Relaxed surfaces of Ba3In2O6 (I4/mmm)

Miller indices refer to the conventional cell with roughly a = 4.2 Å, c = 21.7 Å. A slab's termination, or an adsorbate's site, needn't be the most stable one. Unless it was free, the lattice is the bulk crystal's, which may come from another functional.

A (001) slab (3 Ba, 2 In and 6 O atoms), relaxed in r2SCAN+rVV10:
11
Lattice="4.1879 0 0 0 4.1879 0 0 0 24.346" pbc="T T F"
O 0 0 7.911
Ba 2.094 2.094 8.234
In 0 0 9.965
O 2.094 0 10.361
O 0 2.094 10.361
Ba 2.094 2.094 12.173
O 2.094 0 13.985
O 0 2.094 13.985
In 0 0 14.381
Ba 2.094 2.094 16.112
O 0 0 16.435

A (101) slab (9 Ba, 6 In and 18 O atoms), relaxed in r2SCAN+rVV10:
33
Lattice="4.1879 0 0 -2.0939 10.9693 0 0 0 27.4435" pbc="T T F"
O 0 2.262 7.842
In 2.094 2.721 8.114
O 2.094 4.608 8.877
Ba 2.094 7.118 9.088
O 0 8.954 9.205
Ba 2.094 10.925 9.462
O 2.094 1.583 9.888
Ba 0 3.922 10.465
O 0 6.406 10.994
In 0 8.482 11.275
O 2.094 8.851 11.32
O 0 1.302 11.91
In 2.094 1.701 12.032
O 2.094 3.741 12.505
Ba 2.094 6.315 13.02
O 0 8.423 13.416
Ba 2.094 10.17 13.722
O 2.094 0.947 14.028
Ba 0 3.055 14.424
O 0 5.629 14.939
In 0 7.669 15.412
O 2.094 8.068 15.533
O 0 0.52 16.123
In 2.094 0.888 16.168
O 2.094 2.964 16.45
Ba 2.094 5.448 16.978
O 0 7.787 17.556
Ba 2.094 9.415 17.981
O 2.094 0.417 18.238
Ba 0 2.253 18.356
O 0 4.762 18.567
In 0 6.65 19.33
O 2.094 7.108 19.601

A (100) slab (15 Ba, 10 In and 30 O atoms), relaxed in r2SCAN+rVV10:
55
Lattice="4.1879 0 0 0 21.5352 0 0 0 24.1758" pbc="T T F"
O 0 2.028 7.833
Ba 2.094 10.768 7.825
O 0 19.507 7.833
O 0 8.902 7.858
O 0 12.633 7.858
In 2.094 2.467 7.987
In 2.094 19.068 7.987
Ba 2.094 6.913 8.11
Ba 2.094 14.622 8.11
O 2.094 4.474 8.36
O 2.094 17.061 8.36
Ba 0 0 9.841
O 2.094 9.097 9.934
O 2.094 12.438 9.934
O 2.094 1.771 9.978
O 0 6.621 10.037
In 0 8.709 9.971
In 0 12.826 9.971
O 0 14.914 10.037
O 2.094 19.764 9.978
Ba 0 4.015 10.075
Ba 0 17.52 10.075
O 0 1.776 12.088
In 2.094 2.175 12.088
O 2.094 4.287 12.088
Ba 2.094 6.868 12.088
O 0 9.004 12.088
Ba 2.094 10.768 12.088
O 0 12.531 12.088
Ba 2.094 14.668 12.088
O 2.094 17.249 12.088
In 2.094 19.361 12.088
O 0 19.759 12.088
Ba 0 4.015 14.101
O 0 6.621 14.139
O 0 14.914 14.139
Ba 0 17.52 14.101
O 2.094 1.771 14.198
In 0 8.709 14.205
O 2.094 9.097 14.241
O 2.094 12.438 14.241
In 0 12.826 14.205
O 2.094 19.764 14.198
Ba 0 0 14.335
O 2.094 4.474 15.816
O 2.094 17.061 15.816
Ba 2.094 6.913 16.066
Ba 2.094 14.622 16.066
In 2.094 2.467 16.189
In 2.094 19.068 16.189
O 0 2.028 16.343
O 0 8.902 16.318
O 0 12.633 16.318
O 0 19.507 16.343
Ba 2.094 10.768 16.351

A (110) slab (12 Ba, 8 In and 24 O atoms), relaxed in r2SCAN+rVV10:
44
Lattice="5.9226 0 0 -2.9613 10.7676 0 0 0 27.6451" pbc="T T F"
O 4.595 1.995 8.135
O -1.634 8.773 8.135
Ba 0 0 9.064
Ba 0.046 3.981 9.444
Ba 2.915 6.787 9.444
In 3.145 2.266 9.453
In -0.183 8.502 9.453
O 2.88 4.298 9.738
O 0.081 6.469 9.738
O 1.427 1.72 10.493
O 1.534 9.048 10.493
O 4.448 1.769 11.062
O -1.487 8.999 11.062
Ba 2.961 0 12.289
In 0.072 2.153 12.33
O 0.054 4.232 12.322
O 2.907 6.536 12.322
In 2.889 8.614 12.33
Ba 3.002 3.974 12.385
Ba -0.041 6.793 12.385
O 1.613 1.798 13.657
O 1.348 8.97 13.657
O 4.574 1.798 13.988
O -1.613 8.97 13.988
In 3.034 2.153 15.315
Ba 0.041 3.974 15.26
O 3.015 4.232 15.323
O -0.054 6.536 15.323
Ba 2.92 6.793 15.26
In -0.072 8.614 15.315
Ba 0 0 15.356
O 1.487 1.769 16.583
O 1.474 8.999 16.583
O 4.388 1.72 17.152
O -1.427 9.048 17.152
O -0.081 4.298 17.907
O 3.043 6.469 17.907
In 0.183 2.266 18.192
Ba 3.007 3.981 18.201
Ba -0.046 6.787 18.201
In 2.778 8.502 18.192
Ba 2.961 0 18.581
O 1.634 1.995 19.51
O 1.327 8.773 19.51

A (001) slab (6 Ba, 4 In and 12 O atoms), relaxed in r2SCAN+rVV10 with the first 12 atoms held:
22
Lattice="4.1879 0 0 0 4.1879 0 0 0 35.1136" pbc="T T F"
Ba 2.094 2.094 12.173
O 2.094 0 13.978
O 0 2.094 13.978
In 0 0 14.369
Ba 2.094 2.094 16.114
O 0 0 16.446
O 2.094 2.094 18.668
Ba 0 0 19
In 2.094 2.094 20.745
O 2.094 0 21.135
O 0 2.094 21.135
Ba 0 0 22.941
O 0 0 7.911
Ba 2.094 2.094 8.234
In 0 0 9.965
O 2.094 0 10.361
O 0 2.094 10.361
O 2.094 0 24.752
O 0 2.094 24.752
In 2.094 2.094 25.148
Ba 0 0 26.879
O 2.094 2.094 27.202
